Relaxed structures: amorphous Al49Si26Ti13Hf12 oxide

A learned potential made each cell by melting and quenching, and DFT then relaxed it at 0 K.

A cell of the glass, with its volume free (Al18Hf4O63Si9Ti5), relaxed in r2SCAN+rVV10:
99
Lattice="10.7233 0 0 0 10.7233 0 0 0 10.7233" pbc="T T T"
O 1.141 10.557 0.086
O 7.67 1.483 0.169
O 3.853 8.913 0.485
Si 9.03 2.196 0.631
O 8.446 6.709 0.64
O 5.383 0.296 0.824
O 5.112 2.751 0.89
Al 0.791 6.583 1.049
O 8.805 3.776 1.073
Si 4.982 4.318 1.332
Hf 10.411 9.946 1.449
Ti 6.68 9.724 1.476
O 8.424 8.98 1.576
O 6.415 4.831 1.74
O 3.752 6.788 1.677
O 9.622 1.17 1.766
O 3.243 0.698 1.908
O 10.629 7.852 1.859
Al 4.852 1.469 2.068
O 1.515 5.485 2.139
Al 4.114 8.411 2.181
Al 8.942 7.338 2.31
O 3.894 4.418 2.547
O 5.796 8.608 2.482
O 7.192 0.239 2.742
Al 7.766 4.279 2.688
Si 2.967 5.751 2.741
O 1.067 10.383 2.74
O 8.769 5.698 2.973
Si 2.516 10.712 3.19
O 8.204 2.754 3.448
O 3.178 9.179 3.475
Ti 8.522 1.014 3.562
O 5.362 1.835 3.599
O 9.654 10.241 3.906
O 2.968 6.577 4.111
O 8.93 7.782 4.133
O 2.696 0.872 4.519
O 6.914 4.899 4.48
O 0.675 8.33 4.833
Si 9.921 8.926 4.814
Ti 8.512 5.928 4.898
Al 2.391 8.082 4.914
Al 5.997 1.362 5.11
O 9.779 4.818 5.313
O 7.727 0.763 5.427
O 4.989 0.144 5.796
Si 6.081 4.349 5.795
Si 3.423 0.391 5.905
O 5.849 2.804 6.021
O 4.743 5.229 6.054
O 2.773 9.625 6.14
O 1.698 4.456 6.354
O 9.479 9.203 6.397
O 8.306 6.812 6.533
O 2.667 7.285 6.531
Al 10.699 4.543 6.752
Ti 3.063 5.457 6.827
O 3.076 1.49 7.035
O 7.217 4.602 6.986
Ti 8.255 0.072 7.103
Al 9.669 7.644 7.473
O 9.773 3.136 7.563
Al 2.816 8.69 7.646
O 7.089 9.633 7.635
O 10.61 6.014 7.694
O 7.686 1.521 8.15
Al 7.836 3.342 8.13
O 3.711 3.895 8.105
Al 7.515 6.095 8.104
O 10.36 0.505 8.179
Si 2.947 2.457 8.312
O 0.478 8.254 8.35
Si 10.561 2.081 8.582
O 1.354 2.631 8.562
O 4.313 8.272 8.593
O 2.64 6.106 8.679
O 5.827 6.15 8.747
O 8.483 7.472 8.82
Al 5.826 9.219 8.81
O 2.276 9.95 8.78
Al 5.074 4.607 9.031
O 5.026 0.007 9.06
O 6.203 3.317 9.063
O 8.326 4.775 9.139
Al 0.91 6.584 9.075
Al 0.459 9.873 9.208
O 3.577 1.86 9.697
Hf 5.962 1.547 9.913
O 10.025 2.335 10.084
Hf 3.762 7.033 10.194
O 9.736 9.426 10.227
O 6.729 8.932 10.334
O 10.716 5.713 10.427
Al 8.396 8.242 10.404
Hf 3.195 10.677 10.449
O 1.814 7.36 10.558
O 4.421 5.043 10.655
Al 9.034 5.195 10.663

A cell of the glass, with its volume free (Al18Hf5O65Si10Ti4), relaxed in r2SCAN+rVV10:
102
Lattice="10.4768 0 0 0 10.4768 0 0 0 10.4768" pbc="T T T"
O 6.583 3.07 0.083
O 9.622 8.965 0.13
O 2.451 6.606 0.189
O 7.234 7.908 0.274
O 4.549 8.803 0.263
Si 5.882 1.654 0.386
Si 9.912 4.373 0.583
Ti 2.141 1.136 0.704
Al 6.173 9.127 0.848
Si 9.538 10.471 0.869
Al 8.815 7.476 1.137
O 0.509 0.661 1.226
Al 3.471 7.792 1.227
O 0.846 4.62 1.289
Al 6.189 5.769 1.337
Hf 2.789 4.841 1.504
O 4.502 6.245 1.508
O 1.891 8.62 1.51
O 8.822 3.887 1.615
O 2.728 2.758 1.652
O 6.246 1.602 1.979
Al 7.374 3.096 2.085
O 7.663 6.498 2.165
O 8.649 10.249 2.183
O 9.999 7.631 2.45
O 6.394 4.451 2.639
O 6.291 9.371 2.568
Si 1.058 7.906 2.66
O 2.786 0.716 2.886
O 3.885 8.545 2.908
Al 7.209 0.399 2.98
O 1.884 6.528 3.115
O 3.297 4.331 3.381
O 8.053 2.005 3.472
Al 2.787 2.55 3.45
Si 2.977 9.735 3.588
Al 7.139 5.754 3.658
O 1.392 9.131 3.899
O 5.844 6.761 4.238
Hf 5.467 8.762 4.418
O 1.357 3.387 4.546
O 6.411 0.251 4.599
O 10.342 1.139 4.674
Si 9.003 2.056 4.795
Hf 2.169 5.349 4.754
O 3.822 9.812 4.957
O 9.299 3.543 5.146
O 3.302 2.15 5.185
Al 0.448 10.038 5.194
O 7.781 5.697 5.287
O 0.249 5.855 5.552
O 5.876 2.666 5.736
O 3.87 4.909 5.802
Si 6.512 1.209 5.93
O 7.053 8.375 5.901
O 10.107 8.763 5.942
Ti 1.461 2.23 6.017
Al 9.226 5.009 5.978
O 2.234 7.23 6.029
O 8.168 1.355 6.062
Al 6.384 6.667 6.061
O 4.776 7.588 6.225
O 1.573 0.37 6.311
Ti 4.23 3.281 6.342
Al 0.511 7.388 6.402
Si 3.442 7.615 7.07
O 5.988 0.314 7.188
O 0.086 2.444 7.382
O 2.38 3.312 7.375
Al 6.998 9.317 7.354
O 9.315 5.172 7.703
O 6.489 5.847 7.685
O 3.119 9.023 7.829
O 3.493 1.105 8.011
Al 1.991 0.022 8.114
O 8.385 10.022 8.104
O 7.653 2.907 8.168
O 4.926 3.395 8.186
O 3.477 6.456 8.209
O 0.359 7.523 8.212
Hf 9.073 1.465 8.442
O 5.943 8.52 8.521
O 0.279 10.409 8.545
O 8.559 7.419 8.635
Al 0.875 3.443 8.651
Ti 6.523 4.14 8.74
O 1.093 5.253 8.805
Si 9.833 6.259 8.764
Al 9.693 8.971 8.756
Al 3.475 2.657 9.028
Al 6.842 7.063 9.127
Hf 4.533 10.099 9.068
Si 2.587 5.745 9.321
O 1.807 2.283 9.685
O 9.938 3.434 9.736
O 3.282 4.365 9.91
O 2.613 10.31 9.943
O 6.549 5.551 10.104
O 6.279 0.158 10.306
O 4.355 1.657 10.328
O 8.828 1.052 10.352
O 9.546 5.979 10.429

A cell of the glass, with its volume free (Al18Hf4O65Si10Ti5), relaxed in r2SCAN+rVV10:
102
Lattice="10.9047 0 0 0 10.9047 0 0 0 10.9047" pbc="T T T"
O 7.484 4.071 0.06
O 1.544 5.253 0.066
O 10.896 8.049 0.171
O 6.129 0.314 0.324
Ti 6.655 2.198 0.431
O 9.704 5.799 0.453
Al 9.066 0.493 0.569
O 8.275 9.859 0.592
O 1.019 2.662 0.65
Hf 8.951 7.913 0.894
Si 8.397 5.032 0.999
Ti 3.947 7.259 0.961
O 10.694 0.152 1.172
O 5.455 8.434 1.266
O 4.929 5.798 1.4
Hf 1.102 9.198 1.399
O 7.601 6.369 1.481
O 2.27 7.536 1.539
Al 6.645 9.818 1.493
O 8.315 1.682 1.76
Al 0.587 1.578 1.875
O 5.724 2.788 1.965
O 8.856 4.236 2.314
Al 4.897 4.352 2.425
O 7.71 8.587 2.508
O 10.286 8.117 2.707
O 3.238 4.271 2.84
Si 8.879 2.744 2.896
Hf 6.192 7.112 2.88
O 2.583 9.598 2.902
O 6.235 10.699 2.902
O 10.436 2.37 3.145
O 1.521 0.942 3.189
O 4.255 7.482 3.437
O 6.117 5.13 3.52
O 0.827 5.259 3.712
Hf 6.059 1.392 3.871
Al 0.164 6.871 3.906
Si 2.954 8.304 3.886
Al 8.783 8.529 3.98
Al 2.774 0.015 4.103
O 7.754 2.78 4.085
Si 2.247 4.586 4.059
O 4.107 1.13 4.181
O 1.618 7.637 4.386
Al 0.763 1.83 4.6
O 7.175 7.52 4.59
O 2.003 3.115 4.769
Al 6.685 4.091 4.8
O 9.621 7.09 4.885
O 9.005 9.98 4.878
O 5.23 3.164 5.044
O 3.332 9.319 5.149
O 3.185 5.337 5.246
O 10.315 1.335 5.528
O 2.088 0.804 5.612
Al 3.657 2.282 5.564
O 6.683 0.832 5.664
Al 8.151 6.713 5.766
O 7.779 4.955 5.881
Si 9.75 10.802 6.07
O 0.129 9.921 6.555
O 5.41 9.66 6.72
Si 5.763 0.29 6.838
Al 3.915 8.851 6.756
O 10.372 4.492 6.915
O 4.421 1.252 6.96
Ti 3.528 5.153 6.984
Al 1.542 10.744 6.967
O 3.144 3.262 7.059
Al 8.712 4.24 7.23
O 7.94 7.46 7.289
O 8.954 0.277 7.421
O 4.266 7.228 7.476
O 1.943 5.469 7.661
O 2.66 9.568 7.783
O 7.713 2.963 7.912
O 5.229 4.557 7.859
Si 0.438 4.993 8.107
O 6.482 0.464 8.339
O 1.801 0.927 8.416
Al 8.068 1.288 8.435
Ti 3.31 2.076 8.523
O 8.187 5.249 8.616
Si 7.799 6.858 8.742
O 10.793 6.288 8.869
Ti 6.502 4.194 9.001
Si 4.892 7.457 9.012
O 0.557 3.707 9.128
O 6.215 6.494 9.205
O 5.273 8.982 9.328
Al 2.607 10.445 9.332
O 4.024 0.544 9.503
Al 5.56 10.649 9.667
O 5.749 2.714 9.862
O 2.982 3.212 9.878
O 8.358 7.723 9.926
O 3.759 7.018 10.066
O 8.38 1.429 10.158
Si 1.522 3.727 10.47
Al 0.277 6.369 10.55
O 2.118 9.884 10.839

A cell of the glass, with its volume free (Al18Hf5O65Si9Ti5), relaxed in r2SCAN+rVV10:
102
Lattice="10.6169 0 0 0 10.6169 0 0 0 10.6169" pbc="T T T"
O 7.861 4.509 0.019
Al 0.534 4.246 0.379
O 6.976 0.371 0.465
O 1.607 5.706 0.703
Hf 0.277 9.732 0.681
Al 4.282 4.29 0.792
O 3.957 0.306 0.914
O 3.044 3.157 0.967
O 8.428 8.81 1.201
O 4.01 5.933 1.434
O 2.357 8.48 1.417
Hf 4.37 9.179 1.534
Al 3.014 1.558 1.581
O 10.334 3.283 1.589
Al 7.356 4.849 1.623
Si 7.43 10.082 1.667
O 1.293 1.075 1.785
O 6.869 6.626 1.785
O 5.703 4.163 1.853
Ti 2.39 6.781 1.944
O 9.499 6.531 2.229
Si 8.211 7.498 2.164
O 6.193 9.356 2.399
Si 0.497 2.299 2.58
O 8.389 0.254 2.733
O 10.532 8.955 2.96
Hf 5.304 5.798 3.185
O 4.083 7.443 3.315
O 3.7 1.826 3.359
O 1.466 3.245 3.44
O 7.399 4.896 3.391
O 3.836 9.858 3.539
O 1.427 6.596 3.563
O 10.411 1.308 3.771
Al 10.311 7.176 3.758
O 8.222 8.031 3.769
O 9.317 3.416 3.941
Ti 9.386 9.953 3.963
Al 2.973 3.223 4.223
O 3.666 4.884 4.162
Si 4.313 0.607 4.292
O 5.9 0.982 4.419
Si 8.537 4.692 4.493
Al 4.004 8.518 4.768
Si 9.68 2.198 4.933
O 9.585 5.857 4.857
Al 2.437 6.008 4.924
O 6.064 6.527 4.946
Al 6.976 8.175 5.243
O 7.764 9.827 5.222
Si 7.029 0.625 5.543
O 8.268 1.663 5.504
O 10.59 7.82 5.582
O 10.277 10.376 5.565
O 3.719 0.266 5.738
O 5.409 8.968 5.728
O 3.003 7.446 5.837
O 2.799 2.797 5.873
O 7.796 4.271 5.873
O 1.328 5.109 5.911
O 10.341 2.926 6.228
Al 10.585 6.136 6.521
Si 10.574 9.15 6.571
O 7.627 7.446 6.741
Al 1.407 3.493 6.796
Hf 6.247 5.515 6.779
O 5.093 3.988 6.912
O 6.358 0.657 7.01
Al 4.814 10.325 7.052
O 1.414 9.369 7.249
Al 8.786 3.55 7.253
Al 3.78 2.947 7.443
O 9.698 5.037 7.6
Al 2.485 7.907 7.585
O 1.149 1.392 7.669
O 9.45 9.042 7.721
O 0.893 6.939 7.833
O 5.306 6.748 8.022
O 3.686 9.286 7.963
O 3.91 1.238 8.062
O 2.454 3.833 8.147
Si 8.055 8.252 8.134
Ti 2.392 0.177 8.266
O 8.921 2.087 8.335
O 7.445 4.55 8.252
O 7.088 9.441 8.627
Hf 7.529 0.711 9.22
Ti 0.011 1.478 9.157
Al 8.792 5.47 9.22
O 2.802 7.047 9.225
O 8.241 7.1 9.22
O 6.291 2.208 9.374
Al 6.532 3.857 9.587
Al 0.991 6.673 9.642
Ti 4.562 6.718 9.625
O 0.597 2.913 9.848
O 1.463 0.1 9.857
O 5.06 4.795 9.913
O 10.333 5.44 10.005
O 9.542 0.288 10.233
O 0.336 8.149 10.344
O 5.046 8.103 10.606

A cell of the glass, with its volume free (Al18Hf4O65Si10Ti5), relaxed in r2SCAN+rVV10:
102
Lattice="10.5596 0 0 0 10.5596 0 0 0 10.5596" pbc="T T T"
O 9.636 1.765 0.036
O 8.502 6.78 0.068
O 2.244 8.411 0.256
O 2.537 5.088 0.361
O 5.802 8.875 0.43
Si 5.625 2.441 0.754
O 3.979 2.735 0.947
O 0.559 6.264 0.966
Al 0.567 2.065 1.085
O 6.234 6.096 1.154
O 5.521 0.919 1.396
O 9.567 10.119 1.358
Al 3.567 0.89 1.48
O 3.779 6.96 1.537
Si 5.69 9.838 1.668
O 1.704 0.752 1.757
O 6.444 3.336 1.765
Al 1.463 5.084 1.879
O 1.457 3.327 2.04
Al 2.896 8.399 2.022
O 4.06 9.761 2.109
Si 5.121 6.464 2.203
O 6.998 9.667 2.503
Al 0.227 10.148 2.561
O 1.255 8.725 2.773
O 10.494 1.631 2.973
O 9.269 3.929 3.132
Al 1.746 2.065 3.349
Al 6.061 3.868 3.342
O 4.864 5.212 3.258
O 5.697 7.546 3.334
O 3.463 1.456 3.446
O 7.928 1.506 3.478
O 1.318 5.675 3.552
Si 9.202 2.431 3.723
O 8.323 6.803 3.734
Al 8.006 10.339 3.698
O 3.128 7.645 3.885
Al 1.402 7.408 4.022
O 9.717 9.936 4.003
Al 8.731 5.179 4.265
Si 7.065 7.622 4.283
O 5.338 2.864 4.575
O 7.157 4.409 4.63
Si 4.489 1.493 4.778
O 1.613 3.002 4.799
O 7.377 9.108 4.871
O 5.442 0.241 5.045
Hf 4.289 6.545 5.083
O 1.223 0.459 5.34
O 9.405 2.563 5.355
Ti 1.098 4.696 5.412
O 0.561 7.997 5.425
O 9.994 5.258 5.501
O 6.407 6.785 5.545
Al 0.042 9.709 5.503
Al 6.02 3.978 6.037
O 2.333 5.954 6.002
O 3.65 1.818 6.153
O 8.061 0.606 6.339
O 4.475 4.854 6.266
Al 6.591 10.142 6.288
Ti 1.716 1.785 6.499
O 4.258 7.826 6.545
Si 8.993 1.817 6.752
O 1.571 3.802 7.145
O 10.032 9.373 7.149
O 5.904 2.719 7.27
O 6.986 4.908 7.284
Ti 7.251 6.764 7.348
Ti 0.098 7.758 7.346
O 6.933 8.644 7.276
O 10.509 1.666 7.439
Al 3.099 4.829 7.471
O 9.013 6.864 7.461
O 5.686 0.141 7.83
O 1.964 8.595 7.777
Si 3.428 7.854 7.893
O 2.451 0.904 7.965
O 8.495 2.708 8.059
Hf 4.436 1.645 8.23
Al 6.937 3.506 8.546
O 3.128 6.364 8.583
O 3.647 3.589 8.726
O 4.15 8.867 8.912
Ti 10.3 2.842 9.066
O 0.558 6.925 9.077
O 6.459 7.026 9.112
Hf 6.303 9.221 9.116
Hf 2.206 9.925 9.405
O 10.011 4.462 9.544
O 5.959 2.327 9.737
O 8.036 10.204 9.68
O 0.271 10.274 9.665
O 7.173 4.586 9.872
O 1.362 2.602 10.099
O 3.568 0.634 10.198
Al 9.999 6.128 10.189
Al 2.012 6.7 10.226
Al 2.89 3.517 10.312
Si 9.415 0.033 10.395
Si 7.091 6.093 10.352

A cell of the glass, with its volume free (Al18Hf4O63Si9Ti5), relaxed in r2SCAN+rVV10:
99
Lattice="10.6301 0 0 0 10.6301 0 0 0 10.6301" pbc="T T T"
O 8.23 4.688 0.294
O 3.505 6.098 0.506
O 9.748 6.943 0.569
O 6.167 1.943 0.849
Ti 6.533 8.786 1.02
O 3.524 3.281 1.095
O 5.614 4.671 1.058
O 4.827 9.27 1.121
Si 7.621 1.298 1.238
O 0.046 9.182 1.199
Al 1.837 2.864 1.416
Al 1.2 10.535 1.406
Ti 4.93 2.504 1.992
O 7.335 10.453 2.003
Al 2.756 5.777 2.089
O 0.939 1.531 2.151
O 1.543 4.361 2.229
O 2.411 9.637 2.215
O 4.168 0.925 2.265
O 8.263 2.199 2.396
O 1.32 6.765 2.356
Si 3.965 9.924 2.37
Al 5.653 5.722 2.539
O 6.412 7.38 2.493
Ti 0.006 7.933 2.827
O 8.74 8.553 3.019
O 4.078 5.628 3.177
Al 0.29 5.114 3.257
O 7.19 5.167 3.346
O 9.623 6.324 3.265
O 9.791 3.74 3.389
Al 10.336 2.013 3.455
Al 7.944 3.539 3.536
O 5.997 2.926 3.611
Ti 7.92 6.951 3.626
Al 8.288 10.173 3.56
O 4.578 9.457 3.76
O 9.672 0.483 3.863
O 3.634 2.708 4.17
O 0.618 8.421 4.358
O 0.943 2.57 4.723
O 1.018 5.574 4.816
O 7.141 9.852 4.874
Si 5.109 2.67 4.957
Si 2.429 2.02 5.079
Al 5.415 10.114 5.072
O 2.518 0.429 5.158
O 7.979 3.021 5.226
O 7.784 7.234 5.403
O 5.164 1.154 5.589
Hf 1.056 7.37 6.049
O 2.996 8.361 6.235
Hf 1.036 4.221 6.332
O 5.219 3.484 6.397
Al 7.261 8.748 6.37
O 2.698 2.822 6.477
O 4.819 6.334 6.525
O 5.391 8.991 6.507
Al 2.349 10.037 6.537
Si 8.326 3.661 6.641
O 9.648 4.662 6.588
O 9.868 7.554 6.897
O 0.867 9.317 6.934
O 7.327 4.952 6.991
Si 4.328 7.767 7.039
Al 8.507 6.379 7.1
Al 5.6 5.024 7.324
O 1.578 5.844 7.257
O 8.332 9.911 7.272
Hf 4.405 1.826 7.749
O 7.246 7.612 7.736
Al 9.959 9.326 7.695
O 8.337 2.57 7.811
O 2.753 0.519 7.89
O 0.791 3.126 8.113
O 6.054 0.938 8.295
O 10.295 0.474 8.404
O 3.897 7.654 8.589
Hf 7.971 0.809 8.651
O 8.754 6.229 8.944
Ti 1.209 1.163 8.966
O 5.53 5.038 9.122
O 4.148 2.891 9.251
O 2.602 4.901 9.334
Al 7.834 7.932 9.342
Si 1.252 4.002 9.389
O 9.597 8.7 9.362
Al 2.807 6.765 9.636
O 1.375 7.708 9.901
O 0.135 4.906 10.049
O 7.19 9.465 10.074
Al 4.163 4.389 10.31
Si 9.369 5.605 10.302
O 1.558 0.18 10.364
O 1.369 2.699 10.367
O 8.5 1.185 10.544
Al 6.679 5.354 10.453
Si 10.625 8.166 10.52
O 6.863 7.113 10.613
